Relaxed point defects in Pd12Ag6Tl (R-3)

Each is one defect in a periodic cell, named by the atoms that it adds and removes. Nearby atoms may have rearranged, and its site needn't be the most stable one. Unless it was free, the lattice is the bulk crystal's, which may come from another functional.

One interstitial B atom (Ag6BPd12Tl), relaxed in r2SCAN with the lattice free:
20
Lattice="0 0 7.0383 0 -7.1459 2.3461 6.1885 3.573 2.3461" pbc="T T T"
Tl 0.001 0 0.057
Pd 0.32 -4.322 2.405
Pd 0.66 -1.558 2.381
Ag 3.258 -0.364 2.384
B 0.001 0 3.576
Pd 1.021 -5.796 4.727
Pd 3.904 -1.884 4.748
Ag 4.245 0.935 4.73
Pd 3.585 -4.708 4.751
Ag 1.314 -3.003 4.768
Pd 1.68 -0.208 4.772
Ag 1.945 -4.507 7.115
Pd 4.511 -3.365 7.073
Pd 2.287 -1.688 7.097
Ag 4.877 -0.569 7.076
Pd 2.606 1.136 7.094
Pd 5.17 2.223 7.118
Pd 5.871 0.75 9.44
Ag 2.932 -3.208 9.461
Pd 5.53 -2.015 9.464
